Relaxed surfaces of Ti4CoMo (P3m1)

Miller indices refer to the conventional cell with roughly a = 4.4 Å, c = 5.4 Å. A slab's termination, or an adsorbate's site, needn't be the most stable one. Unless it was free, the lattice is the bulk crystal's, which may come from another functional.

A (11-20) slab with O added as an adsorbate (4 Co, 4 Mo, 1 O and 16 Ti atoms, net moment 1.9 μB), relaxed in RPBE with the first 12 atoms held:
25
Lattice="5.4347 0 0 0 7.7631 0 0 0 21.4231" pbc="T T F"
Ti 4.481 2.495 5.893
Ti 3.392 5.188 6.126
Ti 0.168 7.703 6.203
Mo 2.95 0.085 6.255
Ti 1.795 2.62 6.288
Co 0.791 5.127 6.47
Co 0.895 1.309 8.328
Ti 3.661 1.319 8.329
Ti 0.054 3.859 8.304
Mo 2.8 3.901 8.344
Ti 4.425 6.467 8.273
Ti 1.776 6.503 8.373
Ti 1.777 2.61 10.528
Mo 2.787 0.021 10.566
Ti 4.426 2.553 10.644
Co 0.902 5.171 10.635
Ti 3.648 5.196 10.605
Ti 0.047 7.684 10.656
Co 0.706 1.314 12.363
Mo 2.918 3.965 12.65
Ti 0.164 3.777 12.713
Ti 1.88 6.485 12.772
Ti 3.428 1.242 12.871
Ti 4.55 6.298 13.095
O 3.231 7.402 13.946

A (11-20) slab with O added as an adsorbate (4 Co, 4 Mo, 1 O and 16 Ti atoms, net moment 2 μB), relaxed in RPBE with the first 12 atoms held:
25
Lattice="5.4347 0 0 0 7.7631 0 0 0 21.4231" pbc="T T F"
Ti 4.481 2.495 5.893
Ti 3.392 5.188 6.126
Ti 0.168 7.703 6.203
Mo 2.95 0.085 6.255
Ti 1.795 2.62 6.288
Co 0.791 5.127 6.47
Co 0.895 1.309 8.328
Ti 3.661 1.319 8.329
Ti 0.054 3.859 8.304
Mo 2.8 3.901 8.344
Ti 4.425 6.467 8.273
Ti 1.776 6.503 8.373
Ti 1.765 2.591 10.545
Mo 2.806 0.007 10.599
Co 0.885 5.176 10.595
Ti 3.635 5.212 10.581
Ti 0.057 7.719 10.64
Ti 4.43 2.594 10.678
Co 0.784 1.249 12.447
Mo 2.96 3.858 12.541
Ti 3.402 1.264 12.822
Ti 1.7 6.485 12.78
Ti 0.152 3.864 12.874
Ti 4.394 6.385 13.023
O 0.422 5.514 13.921

A (11-20) slab with CO added as an adsorbate (1 C, 4 Co, 4 Mo, 1 O and 16 Ti atoms, net moment 1.5 μB), relaxed in RPBE with the first 12 atoms held:
26
Lattice="5.4347 0 0 0 7.7631 0 0 0 21.4231" pbc="T T F"
Ti 4.481 2.495 5.893
Ti 3.392 5.188 6.126
Ti 0.168 7.703 6.203
Mo 2.95 0.085 6.255
Ti 1.795 2.62 6.288
Co 0.791 5.127 6.47
Co 0.895 1.309 8.328
Ti 3.661 1.319 8.329
Ti 0.054 3.859 8.304
Mo 2.8 3.901 8.344
Ti 4.425 6.467 8.273
Ti 1.776 6.503 8.373
Ti 1.803 2.613 10.436
Co 0.875 5.128 10.586
Ti 3.65 5.176 10.554
Mo 2.795 7.745 10.626
Ti 4.483 2.581 10.692
Ti 0.003 7.698 10.734
Co 0.971 1.464 12.512
Mo 2.905 3.778 12.531
Ti 1.637 6.387 12.6
Ti 0.223 3.663 12.829
Ti 3.584 1.151 12.894
Ti 4.372 6.049 13.182
C 0.173 7.755 13.308
O 4.513 7.737 14.235

A (11-20) slab with CO added as an adsorbate (1 C, 4 Co, 4 Mo, 1 O and 16 Ti atoms, net moment 1.5 μB), relaxed in RPBE with the first 12 atoms held:
26
Lattice="5.4347 0 0 0 7.7631 0 0 0 21.4231" pbc="T T F"
Ti 4.481 2.495 5.893
Ti 3.392 5.188 6.126
Ti 0.168 7.703 6.203
Mo 2.95 0.085 6.255
Ti 1.795 2.62 6.288
Co 0.791 5.127 6.47
Co 0.895 1.309 8.328
Ti 3.661 1.319 8.329
Ti 0.054 3.859 8.304
Mo 2.8 3.901 8.344
Ti 4.425 6.467 8.273
Ti 1.776 6.503 8.373
Ti 1.72 2.641 10.414
Ti 0.12 7.723 10.479
Mo 2.803 0.083 10.575
Co 0.849 5.204 10.607
Ti 3.697 5.264 10.67
Ti 4.411 2.535 10.854
Co 0.66 1.477 12.364
Mo 2.617 3.885 12.605
Ti 2.039 6.535 12.701
Ti 5.37 4.047 12.945
Ti 2.94 1.531 13.019
Ti 4.697 7.236 13.09
C 3.667 5.426 13.494
O 4.905 5.571 14.204

A (11-20) slab (4 Co, 4 Mo and 16 Ti atoms, net moment 3.1 μB), relaxed in RPBE with the first 12 atoms held:
24
Lattice="5.4347 0 0 0 7.7631 0 0 0 21.4231" pbc="T T F"
Ti 4.481 2.495 5.893
Ti 3.392 5.188 6.126
Ti 0.168 7.703 6.203
Mo 2.95 0.085 6.255
Ti 1.795 2.62 6.288
Co 0.791 5.127 6.47
Co 0.895 1.309 8.328
Ti 3.661 1.319 8.329
Ti 0.054 3.859 8.304
Mo 2.8 3.901 8.344
Ti 4.425 6.467 8.273
Ti 1.776 6.503 8.373
Mo 2.806 0.019 10.579
Ti 1.775 2.618 10.556
Co 0.894 5.19 10.595
Ti 3.662 5.201 10.594
Ti 0.058 7.742 10.619
Ti 4.423 2.587 10.653
Co 0.793 1.243 12.456
Ti 1.795 6.504 12.634
Ti 0.167 3.832 12.719
Mo 2.953 3.967 12.672
Ti 3.4 1.301 12.796
Ti 4.485 6.376 13.031
